Relaxed structures: amorphous SiO2/HfO2 with an oxide layer of 75% Mo and 25% Sm

Each slab has the added oxide between SiO2 below and HfO2 above. Learned potentials melted, quenched and relaxed it. DFT then relaxed only its middle, for up to 12 steps.

A slab (Hf24Mo6O117Si24Sm2), relaxed in r2SCAN:
173
Lattice="10.5 0 0 0 10.5 0 0 0 31" pbc="T T F"
O 7.487 4.775 5.447
O 4.785 4.361 5.557
O 6.222 2.207 5.72
O 2.153 3.563 5.917
O 9.976 4.324 5.881
O 9.567 6.902 5.912
Si 6.265 3.812 6.006
O 1.538 8.068 6.133
O 0.274 1.742 6.206
Si 8.825 5.439 6.21
O 9.984 9.557 6.301
O 6.051 10.086 6.279
O 8.296 1.01 6.373
Si 3.409 4.463 6.439
Si 0.625 3.317 6.451
O 2.889 5.972 6.461
O 4.306 8.141 6.537
Si 6.728 1.001 6.703
Si 10.488 8.053 6.651
Si 9.77 0.587 6.794
Si 2.859 7.511 6.901
Si 5.507 8.925 7.283
O 6.395 3.799 7.626
O 8.242 5.737 7.697
O 6.797 7.999 7.721
O 0.604 3.731 8.005
O 3.838 4.085 7.974
O 6.477 1.127 8.331
O 0.049 7.833 8.302
O 9.853 0.628 8.401
Si 7.15 6.618 8.514
O 2.609 7.785 8.485
Si 5.287 4.387 8.636
O 4.895 9.647 8.601
O 5.663 5.964 8.702
Si 5.233 0.584 9.253
Si 1.273 8.234 9.284
O 3.866 1.322 9.614
Si 0.888 3.666 9.575
O 1.176 9.814 9.644
Si 10.177 10.45 9.838
O 7.777 6.992 9.945
O 1.679 2.344 10.042
O 5.601 3.536 9.99
O 1.66 5.011 10.005
O 9.188 9.222 10.21
O 9.967 3.597 10.294
O 1.064 7.475 10.663
O 5.951 0.871 10.795
Si 2.928 1.815 10.905
O 7.89 2.461 10.919
O 10.044 1.019 11.022
Si 8.261 8.149 10.976
Si 6.352 2.605 11.075
Si 1.407 6.016 11.244
Si 9.448 2.497 11.355
O 6.973 9.003 11.448
O 3.523 3.124 11.681
O 4.477 9.456 11.823
O 2.659 0.657 12.01
O 2.759 6.197 12.046
Si 5.941 10.074 11.998
O 0.219 5.515 12.187
O 8.934 7.413 12.232
O 5.934 3.055 12.541
O 9.695 2.895 12.858
Si 4.432 3.561 12.984
Si 9.513 6.146 13.071
Mo 3.081 9.62 13.193
O 6.214 0.359 13.341
O 4.585 5.142 13.328
O 8.376 5.033 13.351
O 1.406 9.179 13.378
Si 3.415 6.278 13.516
O 3.74 7.884 13.696
O 8.422 9.489 13.941
O 3.902 2.706 14.21
Mo 8.677 3.488 14.496
O 10.167 6.629 14.48
O 8.289 1.782 14.581
O 3.506 10.498 14.627
O 2.46 5.794 14.702
Mo 7.276 10.368 14.982
Sm 10.265 8.89 15.162
O 10.122 3.889 15.477
O 6.187 9.196 15.504
O 7.335 3.987 15.567
Hf 4.332 1.685 15.811
Hf 0.951 5.532 15.933
O 6.216 1.365 16.117
O 8.584 10.342 16.317
O 0.74 0.033 16.537
O 0.908 7.405 16.68
O 4.61 3.373 16.82
O 8.783 7.851 16.895
O 1.746 4.076 17.205
O 2.973 9.076 17.284
O 3.149 1.279 17.469
Hf 6.632 3.267 17.467
O 10.139 5.575 17.667
O 8.63 2.514 17.752
Hf 9.503 0.676 17.876
Mo 2.026 10.305 17.899
Mo 9.943 7.474 18.088
O 6.855 5.044 18.296
Hf 10.487 3.676 18.36
O 0.146 9.13 18.425
O 0.596 1.736 18.492
Hf 3.37 3.309 18.528
O 5.522 2.748 19.09
O 3.845 5.128 19.101
O 8.609 10.446 19.435
O 8.9 7.077 19.535
O 2.141 10.048 19.69
O 1.481 4.056 19.775
O 9.066 4.281 19.775
O 5.262 9.427 19.824
Hf 7.493 5.678 19.972
O 1.311 7.188 20.297
O 3.207 2.224 20.371
Hf 2.758 5.783 20.54
O 6.251 7.11 20.827
Hf 8.805 0.058 21.315
O 10.305 1.757 21.288
Sm 5.383 2.414 21.27
O 3.704 7.414 21.253
Mo 5.333 8.607 21.285
Hf 1.894 8.79 21.294
O 7.595 1.704 21.392
Hf 1.597 2.86 21.45
Hf 8.906 3.261 21.486
O 7.129 4.424 21.637
O 3.272 4.386 21.892
O 0.101 9.642 21.862
O 6.948 9.621 21.876
O 3.711 9.746 21.931
O 0.143 4.279 21.983
O 1.817 3.159 23.537
O 5.319 3.156 23.535
O 8.814 3.158 23.534
O 1.821 8.409 23.541
O 5.315 8.407 23.534
O 8.816 8.407 23.537
O 1.817 0.437 23.733
O 5.315 0.435 23.733
O 8.816 0.434 23.731
O 1.817 5.687 23.731
O 5.317 5.684 23.729
O 8.817 5.686 23.731
Hf 0.066 4.574 24.018
Hf 3.567 4.572 24.017
Hf 7.066 4.572 24.018
Hf 0.066 9.824 24.022
Hf 3.566 9.822 24.022
Hf 7.064 9.822 24.019
Hf 1.816 1.91 25.121
Hf 5.316 1.91 25.122
Hf 8.815 1.91 25.119
Hf 1.818 7.158 25.123
Hf 5.317 7.159 25.119
Hf 8.817 7.159 25.122
O 0.066 0.765 25.546
O 3.564 0.763 25.548
O 7.067 0.764 25.544
O 0.064 3.206 25.492
O 3.568 3.205 25.493
O 7.066 3.206 25.495
O 0.068 6.013 25.545
O 3.568 6.011 25.544
O 7.067 6.013 25.543
O 0.066 8.455 25.497
O 3.57 8.454 25.499
O 7.064 8.456 25.494

A slab (Hf24Mo6O117Si24Sm2), relaxed in r2SCAN:
173
Lattice="10.5 0 0 0 10.5 0 0 0 31" pbc="T T F"
O 8.751 1.072 5.472
O 0.899 1.515 5.588
O 9.747 3.645 5.679
O 7.981 8.925 5.749
O 6.188 0.344 5.949
O 3.649 1.097 6.003
O 9.071 6.394 5.956
Si 9.928 2.061 6.059
Si 7.746 10.481 6.189
O 7.373 4.471 6.328
Si 8.949 4.845 6.461
Si 2.13 1.106 6.587
Si 8.864 7.868 6.631
O 10.311 8.581 6.71
Si 5.07 1.144 6.802
O 5.533 2.681 6.968
O 1.906 10.106 7.163
Si 6.373 3.944 7.478
O 9.815 1.931 7.688
O 2.064 2.247 7.72
O 8.029 0.079 7.795
O 5.334 5.141 7.819
Si 0.784 9.171 7.847
O 9.45 4.824 8.018
O 8.181 7.773 8.116
O 4.922 0.519 8.302
O 1.421 7.861 8.532
Si 9.256 0.728 8.627
O 7.304 3.575 8.772
O 10.433 10.126 8.859
O 3.167 4.187 8.969
Si 4.35 5.271 9.088
Si 2.384 2.801 9.184
O 3.718 6.763 9.167
Si 8.526 4.509 9.323
Si 2.282 7.262 9.738
Si 8.061 7.473 9.702
Si 4.61 0.855 9.85
O 7.932 5.89 9.866
O 8.74 1.244 10.048
O 3.237 1.689 9.969
O 1.091 3.02 10.086
O 5.248 4.95 10.378
O 5.743 1.788 10.536
O 1.65 5.987 10.532
O 6.753 7.985 10.545
O 9.351 8.083 10.508
O 9.302 3.959 10.611
O 4.459 10.033 10.764
O 2.319 8.416 10.858
Si 0.134 3.383 11.319
Si 8.823 1.219 11.67
Si 5.082 4.94 11.974
Si 9.327 8.669 12.039
Si 5.957 2.023 12.133
O 10.148 2.054 12.113
Si 1.996 5.548 12.073
O 8.84 10.192 12.126
Si 6.592 7.678 12.158
O 3.488 4.968 12.271
O 7.538 1.861 12.393
O 0.875 4.403 12.357
Si 1.916 8.418 12.432
Si 4.502 9.923 12.393
O 5.937 6.219 12.52
O 5.59 3.533 12.576
O 0.334 8.736 12.635
O 8.122 7.804 12.773
O 5.604 8.798 12.771
O 5.038 0.892 12.908
O 2.004 6.886 12.995
O 3.039 9.467 13.011
O 9.675 6.957 15.331
O 6.462 2.798 15.441
O 4.833 7.404 15.411
O 7.21 5.634 15.974
O 4.515 0.911 16.244
O 4.385 4.822 16.312
Mo 5.456 6.22 16.421
O 0.379 9.412 16.535
Mo 8.575 6.787 16.569
O 7.352 8.161 16.55
Mo 6.079 1.707 16.659
O 3.113 9.252 16.849
O 7.493 0.626 16.971
O 1.239 4.24 17.106
O 9.255 5.404 17.785
Mo 3.724 10.423 17.876
O 2.883 1.639 18.087
Sm 3.431 3.84 18.138
O 9.217 7.913 18.073
Mo 0.559 8.986 18.148
O 5.424 9.873 18.108
O 5.569 2.56 18.185
O 5.41 6.645 18.152
O 1.507 7.454 18.196
Hf 7.59 9.458 18.204
O 9.603 2.715 18.394
Mo 0.073 4.185 18.375
O 9.394 10.226 18.837
O 1.844 10.096 18.923
O 1.33 3.355 19.561
O 7.079 8.206 19.808
O 7.159 0.27 19.946
O 0.341 5.496 19.899
O 3.644 5.477 19.929
O 3.984 0.308 20.037
Hf 8.943 1.443 20.083
O 7.335 2.745 20.139
O 3.754 8.066 20.059
O 3.9 2.862 20.179
O 7.098 5.533 20.228
Sm 8.963 6.892 20.239
O 0.336 8.262 20.182
Hf 2.216 1.543 20.287
Hf 5.46 6.868 20.323
Hf 2.05 7.04 20.343
Hf 5.616 1.767 20.457
O 0.338 0.914 20.565
O 9.372 3.137 21.331
Hf 7.489 4.177 21.605
Hf 3.804 9.462 21.639
Hf 7.249 9.517 21.641
Hf 0.481 4.246 21.668
Hf 3.817 4.291 21.669
Hf 0.251 9.648 21.662
O 5.56 8.365 21.825
O 8.969 8.495 21.839
O 2.078 3.056 21.921
O 5.628 3.21 21.91
O 2.04 8.402 21.888
O 2.234 0.387 22.045
O 8.862 0.489 22.004
O 2.039 5.71 22.013
O 5.58 0.459 22.074
O 9.116 5.542 22.111
O 5.286 5.77 22.057
O 0.301 4.546 23.746
O 3.793 4.538 23.743
O 7.295 4.54 23.741
O 0.294 9.795 23.741
O 3.795 9.79 23.738
O 7.299 9.789 23.739
O 0.297 1.823 23.932
O 3.796 1.816 23.935
O 7.298 1.816 23.934
O 0.298 7.072 23.934
O 3.796 7.065 23.937
O 7.298 7.066 23.935
Hf 2.044 0.705 24.221
Hf 5.546 0.703 24.222
Hf 9.048 0.704 24.224
Hf 2.046 5.953 24.229
Hf 5.546 5.952 24.226
Hf 9.049 5.955 24.225
Hf 0.298 3.289 25.326
Hf 3.796 3.288 25.326
Hf 7.297 3.287 25.324
Hf 0.298 8.541 25.325
Hf 3.798 8.539 25.323
Hf 7.299 8.539 25.324
O 2.045 2.139 25.75
O 5.547 2.139 25.749
O 2.047 4.582 25.705
O 5.545 4.581 25.699
O 9.044 4.581 25.696
O 5.547 7.391 25.749
O 2.045 9.834 25.693
O 5.546 9.831 25.695
O 9.045 9.832 25.699
O 9.049 2.14 25.752
O 2.047 7.393 25.753
O 9.048 7.39 25.752

A slab (Hf24Mo6O117Si24Sm2), relaxed in r2SCAN:
173
Lattice="10.5 0 0 0 10.5 0 0 0 31" pbc="T T F"
O 8.5 3.417 5.153
O 6.526 1.433 5.672
Si 7.221 2.867 6.073
O 3.839 0.305 6.241
O 5.876 3.805 6.286
Si 9.366 3.855 6.543
Si 5.399 0.698 6.638
O 9.153 5.465 6.695
O 0.466 3.497 6.763
O 6.089 9.77 6.906
O 1.533 9.385 7.092
Si 2.679 0.043 7.389
O 8.234 2.994 7.425
O 3.312 3.668 7.386
O 7.688 7.738 7.483
O 1.906 1.447 7.621
Si 4.943 3.433 7.596
Si 1.785 3.06 7.688
O 5.182 1.82 7.828
Si 8.811 6.591 7.816
O 10.291 7.312 8.008
Si 6.584 8.789 8.073
Si 1.046 8.331 8.271
O 2.461 7.602 8.715
O 5.242 8.067 8.696
O 3.459 9.999 8.735
O 5.672 4.279 8.776
O 8.081 5.749 9.013
O 7.314 9.8 9.122
O 1.367 3.552 9.184
Si 3.756 8.474 9.267
O 0.505 9.265 9.485
Si 6.909 4.826 9.687
O 7.544 3.572 10.482
Si 7.726 10.194 10.636
Si 1.753 3.712 10.725
O 8.452 1.158 10.824
O 6.243 5.809 10.779
O 3.806 8.31 10.836
O 3.347 3.524 10.881
Si 10.435 8.971 10.971
O 8.832 9.078 11.064
O 1.317 5.142 11.31
O 0.427 7.523 11.434
O 6.395 10.141 11.535
Si 7.826 2.449 11.614
O 1.057 2.576 11.715
O 0.542 10.032 12.051
Si 0.482 6.148 12.25
Si 5.889 5.783 12.343
O 4.318 1.694 12.429
Si 3.996 3.266 12.359
O 9.482 5.625 12.445
Si 4.243 8.323 12.386
O 6.617 1.913 12.482
Si 5.557 0.578 12.651
O 4.894 4.549 12.664
O 5.463 7.29 12.698
O 8.703 3.215 12.788
O 4.419 9.818 12.885
O 3.028 7.634 13.159
Si 1.524 2.49 13.258
O 7.11 5.395 13.316
Si 8.558 4.726 13.383
O 2.804 3.401 13.5
Si 0.748 10.151 13.625
O 1.02 6.291 13.769
O 1.663 0.984 13.876
O 6.11 0.305 14.268
O 0.326 3.081 14.269
O 9.843 0.208 14.407
Si 2.012 7.436 14.37
O 1.154 8.856 14.423
O 8.83 4.832 15.018
Mo 10.083 1.782 15.315
O 8.574 2.256 15.83
O 2.616 7.112 15.79
O 3.854 9.766 15.929
Mo 5.55 10.184 15.869
O 6.557 8.826 16.385
O 6.345 3.81 16.505
Mo 7.667 4.956 16.508
O 6.786 6.426 16.641
O 0.639 1.744 16.772
O 5.992 1.007 16.913
O 3.475 2.129 17.238
O 0.501 8.646 17.195
Sm 3.006 8.194 17.627
O 8.601 7.501 18.023
Mo 2.064 1.735 18.135
O 8.461 4.812 18.053
Sm 5.583 2.662 18.292
Hf 6.38 7.931 18.324
O 8.198 2.236 18.447
Mo 10.283 7.719 18.446
O 4.896 9.404 18.377
O 1.722 10.457 18.364
O 1.159 6.471 18.475
O 4.759 6.708 18.505
O 8.228 10.003 18.557
O 1.562 3.125 19.077
Mo 8.338 0.913 19.512
O 4.027 3.584 19.798
O 3.122 1.133 19.904
O 6.356 1.145 19.913
O 10.496 8.832 19.944
O 10.19 1.005 20.033
O 6.818 6.461 19.953
O 6.58 3.897 20.118
O 9.843 6.401 20.12
Hf 4.91 5.413 20.171
O 3.011 8.928 20.23
O 6.484 8.946 20.17
O 9.965 3.882 20.299
Hf 1.09 5.245 20.323
O 2.978 5.983 20.376
Hf 4.838 10.156 20.358
Hf 8.282 5.064 20.508
Hf 1.433 10.332 20.519
O 8.282 1.477 21.462
Hf 3.235 2.631 21.516
Hf 6.463 2.526 21.707
Hf 10.17 2.46 21.678
Hf 3.034 7.566 21.744
Hf 6.691 7.753 21.745
O 4.781 1.319 21.817
O 1.442 1.381 21.822
O 4.917 6.636 21.787
Hf 9.942 7.783 21.756
O 1.163 6.599 21.869
O 1.457 3.896 21.958
O 8.305 6.491 22.027
O 4.81 9.118 22.132
O 4.844 3.903 22.164
O 8.236 3.854 22.181
O 1.268 9.127 22.162
O 8.375 9.054 22.156
O 3.08 2.718 23.804
O 6.576 2.722 23.807
O 10.082 2.726 23.802
O 3.081 7.97 23.795
O 6.581 7.974 23.799
O 10.081 7.976 23.803
O 6.583 0.001 23.992
O 10.082 0.002 23.989
O 3.08 5.244 23.991
O 6.582 5.249 23.994
O 10.079 5.253 24
O 3.082 10.497 23.997
Hf 1.328 4.134 24.286
Hf 4.831 4.129 24.285
Hf 8.332 4.136 24.288
Hf 1.331 9.384 24.281
Hf 4.832 9.383 24.282
Hf 8.332 9.385 24.282
Hf 3.081 1.467 25.388
Hf 6.582 1.467 25.387
Hf 10.083 1.469 25.384
Hf 3.082 6.717 25.379
Hf 6.582 6.72 25.382
Hf 10.082 6.723 25.388
O 1.33 0.319 25.81
O 4.834 0.32 25.809
O 8.332 0.319 25.81
O 1.327 2.761 25.76
O 4.827 2.762 25.764
O 8.333 2.761 25.758
O 1.333 5.572 25.811
O 4.831 5.571 25.805
O 8.329 5.572 25.816
O 1.333 8.013 25.754
O 4.83 8.012 25.753
O 8.331 8.014 25.756

A slab (Hf24Mo6O117Si24Sm2), relaxed in r2SCAN:
173
Lattice="10.5 0 0 0 10.5 0 0 0 30" pbc="T T F"
O 1.021 2.878 5.085
O 8.848 3.365 5.065
O 9.662 0.844 5.216
O 8.934 8.699 5.213
O 3.728 3.622 5.251
O 1.872 5.429 5.272
O 8.555 5.945 5.295
O 6.349 4.383 5.547
O 5.6 1.878 5.553
Si 10.038 2.383 5.605
Si 2.183 3.877 5.681
Si 7.954 4.515 5.811
O 3.03 7.819 5.899
Si 8.817 10.15 5.947
Si 5.149 3.364 5.999
Si 9.135 7.288 6.014
O 4.617 9.996 6.068
O 7.244 10.468 6.064
Si 1.817 6.752 6.227
O 0.26 7.228 6.192
Si 5.798 0.552 6.444
Si 4.233 8.568 6.734
O 5.679 7.827 6.929
O 10.024 2.492 7.233
O 2.139 3.711 7.301
O 8.171 4.303 7.427
O 8.223 7.359 7.373
O 9.385 9.998 7.448
O 4.959 3.397 7.626
O 2.187 6.271 7.739
O 5.723 0.973 8.026
Si 6.803 7.678 8.098
Si 9.48 3.697 8.175
O 3.749 8.803 8.248
O 1.15 9.013 8.246
O 0.044 4.913 8.277
Si 1.66 4.864 8.334
Si 10.202 9.527 8.73
Si 5.416 2.359 8.841
O 6.976 9.018 9.02
O 6.22 6.573 9.129
Si 2.455 8.801 9.204
O 6.649 3.099 9.644
O 9.397 8.429 9.64
O 10.328 0.338 9.674
O 9.425 3.08 9.653
O 2.257 4.546 9.771
O 4.433 1.964 10.106
O 2.376 7.428 10.064
Si 7.958 8.846 10.318
O 2.462 9.937 10.378
Si 6.1 6.701 10.746
Si 6.838 3.735 11.135
Si 9.803 0.195 11.207
Si 9.714 3.124 11.245
O 7.27 7.719 11.245
O 8.246 10.192 11.172
O 6.375 5.243 11.279
O 4.669 7.176 11.306
Si 2.043 4.399 11.365
Si 3.065 7.162 11.508
O 0.488 4.036 11.642
Si 4.333 2.303 11.721
O 8.296 3.665 11.812
O 9.925 1.65 11.872
O 3.074 3.281 11.85
O 0.233 9.548 11.879
Si 1.855 9.691 11.889
O 5.831 2.918 12.107
O 2.462 5.786 12.076
O 2.621 8.389 12.472
O 2.035 0.517 12.745
O 4.3 1.394 13.057
O 4.683 4.613 14.2
Mo 2.574 1.234 14.395
O 2.059 2.828 14.435
O 6.755 0.27 14.534
Sm 5.925 2.378 14.578
O 7.522 3.979 14.825
O 1.138 8.104 14.888
O 1.392 0.416 15.369
O 4.025 1.151 15.682
O 9.434 5.846 15.731
Mo 4.331 4.916 15.865
O 3.577 8.564 16.027
O 9.085 10.375 15.97
Mo 8.662 4.396 16.125
O 2.611 4.877 16.131
O 6.871 8.545 16.088
Mo 7.365 10.302 16.119
O 9.869 3.106 16.242
Mo 1.833 8.307 16.42
O 5.17 6.35 16.528
O 4.999 3.393 16.552
O 7.087 1.649 16.795
O 10.187 8.21 17.077
Hf 5.158 8.246 17.346
Sm 0.034 1.158 17.396
O 1.719 6.791 17.459
O 1.591 9.788 17.545
Hf 3.842 1.873 17.617
O 2.018 2.616 17.678
O 7.691 4.599 17.712
O 6.129 10.003 17.853
Hf 1.889 4.546 18.285
O 10.343 5.409 18.546
Mo 10.262 7.247 18.506
O 8.756 0.16 18.672
Hf 7.3 2.325 18.753
O 3.762 4.598 18.776
O 6.184 7.503 18.941
O 3.687 8.185 18.867
O 3.572 0.428 18.976
O 5.221 2.2 18.966
O 9.396 2.666 18.993
O 8.584 7.566 19.083
Hf 7.307 5.779 19.513
Hf 7.369 9.354 19.526
Hf 2.185 9.584 19.556
O 0.804 7.992 19.728
O 0.793 0.515 19.82
O 6.63 3.909 19.917
O 1.353 4.015 20.095
O 6.946 0.948 20.193
Hf 9.509 0.736 20.593
Hf 4.89 0.757 20.609
Hf 9.972 4.046 20.584
Hf 4.634 4.291 20.631
Hf 4.649 7.61 20.653
O 5.808 9.334 20.753
O 8.756 5.609 20.859
O 5.918 6.016 20.886
O 3.469 5.961 21.126
O 8.661 9.505 21.079
O 3.877 2.454 21.169
O 3.353 9.467 21.162
O 8.883 2.499 21.275
O 4.727 0.694 22.801
O 9.975 0.691 22.781
O 4.725 4.193 22.8
O 9.975 4.186 22.785
O 4.728 7.688 22.799
O 9.975 7.692 22.783
O 2.199 0.69 22.988
O 7.446 0.687 22.985
O 2.201 4.187 22.991
O 7.446 4.189 22.978
O 2.202 7.692 22.99
O 7.447 7.687 22.975
Hf 3.317 2.438 23.286
Hf 8.564 2.439 23.263
Hf 3.318 5.94 23.283
Hf 8.566 5.938 23.263
Hf 3.316 9.441 23.282
Hf 8.564 9.438 23.262
Hf 0.723 0.688 24.371
Hf 5.982 0.686 24.382
Hf 0.727 4.185 24.373
Hf 5.983 4.188 24.38
Hf 0.727 7.689 24.371
Hf 5.984 7.685 24.378
O 9.932 2.438 24.738
O 9.934 5.939 24.737
O 9.931 9.444 24.736
O 1.875 2.436 24.807
O 4.688 2.442 24.76
O 7.131 2.439 24.796
O 1.873 5.938 24.8
O 4.687 5.94 24.759
O 7.131 5.938 24.794
O 1.872 9.439 24.804
O 4.687 9.441 24.754
O 7.13 9.432 24.796

A slab (Hf24Mo6O117Si24Sm2), relaxed in r2SCAN:
173
Lattice="10.5 0 0 0 10.5 0 0 0 31" pbc="T T F"
O 0.058 4.29 5.429
O 0.013 8.662 5.421
O 9.067 2.102 5.538
O 8.322 10.027 5.5
O 1.52 6.485 5.672
O 8.272 7.332 5.695
O 6.614 1.457 5.819
O 2.605 4.09 5.794
O 2.578 8.879 5.761
O 8.034 4.657 5.891
Si 9.26 3.594 6.098
Si 1.286 8.006 6.15
Si 9.034 8.709 6.071
Si 8.101 0.973 6.174
Si 1.323 4.971 6.169
O 4.821 10.1 6.184
O 4.25 2.17 6.278
O 4.728 7.453 6.315
O 4.949 4.838 6.617
Si 3.943 8.838 6.611
Si 5.319 1.043 6.674
Si 3.852 3.66 6.707
Si 8.076 6.075 6.699
Si 5.199 6.271 7.321
O 6.773 6.34 7.582
O 9.481 3.463 7.715
O 9.126 8.83 7.695
O 8.233 0.871 7.797
O 1.112 4.947 7.797
O 9.29 6.03 7.78
O 1.049 8.034 7.762
O 3.565 8.89 8.19
O 5.707 0.946 8.265
O 3.523 3.583 8.267
Si 10.117 4.784 8.419
Si 10.39 8.672 8.698
O 4.507 6.543 8.769
Si 7.152 0.854 9.016
O 1.491 1.993 9.044
O 0.268 10.178 9.192
Si 4.202 7.994 9.348
Si 2.898 2.812 9.53
O 5.654 8.489 9.775
O 6.886 2.269 9.876
O 10.098 4.772 9.998
O 9.97 7.807 9.98
Si 0.756 0.889 10.122
O 7.4 10.261 10.139
O 4.12 1.899 10.157
O 3.008 7.864 10.389
Si 5.547 2.459 10.782
O 2.641 3.885 10.761
O 10.087 1.753 10.864
Si 6.546 9.122 10.958
O 5.223 4.009 11.212
O 1.539 0.146 11.409
Si 10.45 5.304 11.476
O 1.3 6.169 11.512
Si 9.306 7.855 11.47
O 7.754 8.206 11.511
Si 2.6 7.065 11.703
Si 3.776 4.398 11.85
O 9.35 6.337 12.037
O 3.752 6.01 12.134
O 5.521 9.435 12.115
O 5.819 1.683 12.18
Si 9.79 2.524 12.266
O 10.231 8.894 12.318
O 0.004 3.978 12.372
O 8.205 2.69 12.54
Si 1.197 9.541 12.585
O 2.332 8.328 12.701
O 3.521 3.684 13.294
O 10.393 1.715 13.524
Mo 6.89 1.923 13.714
Sm 4.825 9.351 14.147
O 1.281 10.076 14.112
O 6.724 0.277 14.171
O 3.76 0.909 14.493
O 5.759 2.906 14.567
Mo 3.401 2.586 14.832
O 1.657 2.582 15.046
O 6.747 8.153 14.973
O 8.406 2.006 15.082
Mo 10.177 2.004 15.411
O 2.976 8.447 15.395
Mo 1.553 9.354 15.872
O 0.106 0.535 16.236
O 0.412 8.184 16.217
O 5.306 9.919 16.375
O 3.864 2.973 16.46
O 10.126 3.309 16.59
Mo 6.886 8.699 16.616
O 4.41 5.469 16.691
O 7.814 10.248 16.978
O 1.794 4.484 17.529
O 7.962 7.598 17.517
O 2.346 9.978 17.468
O 5.507 7.814 17.702
Mo 3.521 4.675 17.894
Hf 4.348 9.595 18.08
Hf 0.041 4.005 18.622
Hf 7.566 0.661 18.786
O 8.724 2.421 18.966
O 3.948 0.783 19.061
O 0.985 1.788 19.076
O 4.168 3.542 19.145
O 8.769 5.01 19.107
O 3.379 6.033 19.21
O 6.26 2.036 19.338
Hf 6.86 7.174 19.28
O 6.167 9.608 19.266
O 6.092 5.363 19.384
O 0.599 5.954 19.363
O 0.776 8.896 19.467
Hf 1.943 0.199 19.655
Hf 7.278 3.777 19.807
O 3.413 8.837 19.823
Hf 1.893 7.271 20.058
O 8.728 10.394 20.127
O 8.556 7.428 20.377
O 0.179 3.881 20.583
Hf 4.533 2.071 20.651
Sm 9.981 1.805 20.881
O 5.613 7.377 20.862
Hf 4.441 5.351 21.021
Hf 9.836 8.955 21.008
Hf 9.69 5.676 21.061
Hf 4.973 9.253 21.228
O 2.981 0.968 21.339
O 5.769 3.667 21.333
O 0.733 10.423 21.428
O 5.787 0.542 21.534
O 3.203 3.872 21.598
O 8.178 4.189 21.585
O 0.496 7.361 21.604
O 2.951 6.653 21.745
O 8.623 1.505 22.581
O 3.671 9.408 22.733
O 0.771 2.062 22.771
O 0.455 5.209 22.816
O 8.748 6.338 22.891
O 8.92 9.169 22.947
O 5.331 5.552 23.007
O 6.236 8.927 23.088
Hf 2.124 0.376 23.288
Hf 1.839 3.721 23.253
Hf 6.823 4.034 23.274
Hf 7.265 0.272 23.356
O 6.128 2.112 23.429
Hf 1.731 6.983 23.51
O 1.273 8.952 23.625
O 3.151 2.272 23.78
Hf 7.402 7.456 24.036
Hf 9.822 1.957 24.198
O 8.456 3.452 24.32
O 2.767 5.178 24.259
Hf 9.611 5.265 24.416
Hf 4.61 9.092 24.491
O 7.333 5.528 24.722
O 3.314 7.506 24.717
Hf 9.995 9.236 24.657
O 0.643 0.508 24.809
O 0.419 3.646 24.841
Hf 4.621 5.765 24.822
O 8.645 0.414 24.864
Hf 4.737 1.863 24.861
O 0.194 6.925 24.902
O 3.416 0.154 25.021
O 5.929 0.173 24.982
O 5.068 3.813 25.336
O 5.699 7.478 25.255
O 8.461 8.214 25.429
